Relaxed structures: Fm-3m Pt(110) on C2/m MgV2O6(001)

6 cells of Pt(110) on 4 of MgV2O6(001), with [1-1-1] along [010]; the film is strained by +1.8% and −4.1% in the plane and +2.4% along its normal. The learned potential PET-MAD placed the film on the substrate, for up to three pairs of terminations. DFT then relaxed up to 6 Å on each side of the interface, with the rest of the substrate held and the rest of the film rigid, and the same atoms of each slab alone.

The interface (Mg12O72Pt54V24), relaxed in r2SCAN+rVV10:
162
Lattice="-6.9376 0 0 0 -9.2424 0 0 0 44.8" pbc="T T F"
O -5.202 -8.192 7.008
O -1.734 -8.192 7.008
O -6.937 -3.571 7.008
O -3.468 -3.571 7.008
V -6.934 -7.957 7.655
V -3.466 -7.957 7.655
V -5.2 -3.336 7.655
V -1.731 -3.336 7.655
O -6.933 -6.405 8.133
O -3.464 -6.405 8.133
O -5.199 -1.784 8.133
O -1.73 -1.784 8.133
O -6.934 -8.873 9.055
O -3.466 -8.873 9.055
O -5.2 -4.252 9.055
O -1.731 -4.252 9.055
Mg -3.472 -5.304 9.818
Mg -0.003 -5.304 9.818
Mg -5.207 -0.683 9.818
Mg -1.738 -0.683 9.818
O -5.202 -6.439 10.522
O -1.733 -6.439 10.522
O -6.936 -1.818 10.522
O -3.468 -1.818 10.522
O -5.202 -8.888 11.559
O -1.733 -8.888 11.559
O -6.936 -4.267 11.559
O -3.467 -4.267 11.559
V -5.202 -7.269 11.966
V -1.733 -7.269 11.966
V -6.936 -2.647 11.966
V -3.467 -2.647 11.966
O -3.469 -7.018 12.511
O 0 -7.018 12.511
O -5.203 -2.397 12.511
O -1.734 -2.397 12.511
O -5.203 -5.579 13.259
O -1.734 -5.579 13.259
O -3.469 -0.958 13.259
O 0 -0.958 13.259
V -3.469 -5.316 13.793
V 0 -5.316 13.793
V -5.203 -0.694 13.793
V -1.734 -0.694 13.793
O -5.203 -8.306 14.189
O -1.734 -8.306 14.189
O -3.469 -3.685 14.189
O 0 -3.685 14.189
O -3.469 -6.146 15.25
O 0 -6.146 15.25
O -5.203 -1.525 15.25
O -1.734 -1.525 15.25
Mg -5.203 -7.28 15.924
Mg -1.734 -7.28 15.924
Mg -3.469 -2.659 15.924
Mg 0 -2.659 15.924
O -3.469 -8.414 16.598
O 0 -8.414 16.598
O -5.203 -3.792 16.598
O -1.734 -3.792 16.598
O -5.203 -6.253 17.659
O -1.734 -6.253 17.659
O -3.469 -1.632 17.659
O 0 -1.632 17.659
V -5.203 -4.623 18.055
V -1.734 -4.623 18.055
V -3.469 -0.001 18.055
V 0 -0.001 18.055
O -5.203 -8.981 18.589
O -1.734 -8.981 18.589
O -3.469 -4.359 18.589
O 0 -4.359 18.589
O -3.469 -7.541 19.337
O 0 -7.541 19.337
O -5.203 -2.92 19.337
O -1.734 -2.92 19.337
V -5.203 -7.293 19.869
V -1.735 -7.288 19.882
V -3.467 -2.659 19.877
V -0.001 -2.66 19.877
O -5.206 -5.664 20.239
O -1.726 -5.67 20.288
O -3.468 -1.042 20.305
O -0.006 -1.039 20.285
O -5.2 -8.094 21.334
O -1.736 -8.124 21.328
O -3.457 -3.499 21.311
O -0.011 -3.49 21.322
Mg -5.18 -4.689 21.964
Mg -1.717 -4.619 22.026
Mg -3.496 -0.011 22.047
Mg -0.016 -0.002 22.025
O -3.431 -5.738 22.695
O -6.917 -5.681 22.781
O -5.284 -1.06 22.778
O -1.71 -1.057 22.863
O -5.17 -3.632 23.617
O -0.01 -8.161 23.745
O -1.846 -3.565 23.749
O -3.381 -8.193 23.767
V -3.385 -6.605 24.135
V -5.266 -2.092 24.113
V -6.915 -6.599 24.199
V -1.762 -2.001 24.242
O -5.133 -6.246 24.701
O -3.57 -1.783 24.743
O -1.694 -6.199 24.808
O -0.012 -1.981 24.86
Pt -2.072 -4.923 26.456
Pt -6.634 -3.313 26.52
Pt -4.436 -6.437 26.608
Pt -4.254 -1.753 26.647
Pt -1.916 -0.316 26.628
Pt -6.714 -7.948 26.693
Pt -4.338 -8.72 27.911
Pt -2.08 -7.192 27.904
Pt -6.742 -5.589 27.891
Pt -4.348 -4.109 27.879
Pt -1.957 -2.651 27.87
Pt -6.614 -1.043 27.965
Pt -4.382 -6.412 29.32
Pt -4.331 -1.811 29.326
Pt -6.693 -7.947 29.412
Pt -2.061 -4.879 29.355
Pt -6.663 -3.355 29.376
Pt -2.03 -0.266 29.386
Pt -4.365 -8.733 30.763
Pt -2.079 -7.177 30.787
Pt -6.685 -5.649 30.783
Pt -4.365 -4.116 30.762
Pt -2.058 -2.57 30.769
Pt -6.665 -1.046 30.8
Pt -6.686 -7.963 32.21
Pt -4.374 -6.423 32.21
Pt -2.061 -4.882 32.21
Pt -6.686 -3.342 32.21
Pt -4.374 -1.801 32.21
Pt -2.061 -0.261 32.21
Pt -4.374 -8.734 33.609
Pt -2.061 -7.193 33.609
Pt -6.686 -5.653 33.609
Pt -4.374 -4.112 33.609
Pt -2.061 -2.572 33.609
Pt -6.686 -1.032 33.609
Pt -6.684 -7.964 35.041
Pt -4.372 -6.423 35.041
Pt -2.059 -4.883 35.041
Pt -6.684 -3.343 35.041
Pt -4.372 -1.802 35.041
Pt -2.059 -0.262 35.041
Pt -4.369 -8.735 36.531
Pt -2.057 -7.195 36.531
Pt -6.682 -5.654 36.531
Pt -4.369 -4.114 36.531
Pt -2.057 -2.574 36.531
Pt -6.682 -1.033 36.531
Pt -6.682 -7.965 37.787
Pt -4.369 -6.425 37.787
Pt -2.057 -4.885 37.787
Pt -6.682 -3.344 37.787
Pt -4.369 -1.804 37.787
Pt -2.057 -0.264 37.787

The strained slab of Fm-3m Pt(110) alone (Pt54), relaxed in r2SCAN+rVV10:
54
Lattice="-6.9376 0 0 0 -9.2424 0 0 0 25.6" pbc="T T F"
Pt -6.662 -7.976 7.241
Pt -4.352 -6.436 7.24
Pt -2.038 -4.895 7.24
Pt -6.66 -3.355 7.239
Pt -4.345 -1.815 7.239
Pt -2.033 -0.274 7.24
Pt -4.35 -8.746 8.482
Pt -2.041 -7.206 8.481
Pt -6.667 -5.665 8.482
Pt -4.352 -4.125 8.482
Pt -2.037 -2.585 8.483
Pt -6.661 -1.045 8.482
Pt -6.669 -7.976 9.984
Pt -4.358 -6.436 9.984
Pt -2.046 -4.896 9.984
Pt -6.668 -3.355 9.984
Pt -4.354 -1.814 9.984
Pt -2.042 -0.274 9.984
Pt -4.357 -8.746 11.376
Pt -2.046 -7.206 11.376
Pt -6.671 -5.665 11.376
Pt -4.358 -4.125 11.376
Pt -2.044 -2.585 11.376
Pt -6.669 -1.044 11.376
Pt -6.669 -7.975 12.805
Pt -4.356 -6.435 12.805
Pt -2.044 -4.894 12.805
Pt -6.669 -3.354 12.805
Pt -4.356 -1.814 12.805
Pt -2.044 -0.273 12.805
Pt -4.356 -8.746 14.204
Pt -2.044 -7.206 14.204
Pt -6.669 -5.665 14.204
Pt -4.356 -4.125 14.204
Pt -2.044 -2.585 14.204
Pt -6.669 -1.044 14.204
Pt -6.667 -7.976 15.636
Pt -4.354 -6.436 15.636
Pt -2.042 -4.895 15.636
Pt -6.667 -3.355 15.636
Pt -4.354 -1.815 15.636
Pt -2.042 -0.274 15.636
Pt -4.352 -8.748 17.126
Pt -2.039 -7.207 17.126
Pt -6.665 -5.667 17.126
Pt -4.352 -4.126 17.126
Pt -2.039 -2.586 17.126
Pt -6.665 -1.046 17.126
Pt -6.665 -7.978 18.382
Pt -4.352 -6.438 18.382
Pt -2.04 -4.897 18.382
Pt -6.665 -3.357 18.382
Pt -4.352 -1.816 18.382
Pt -2.04 -0.276 18.382
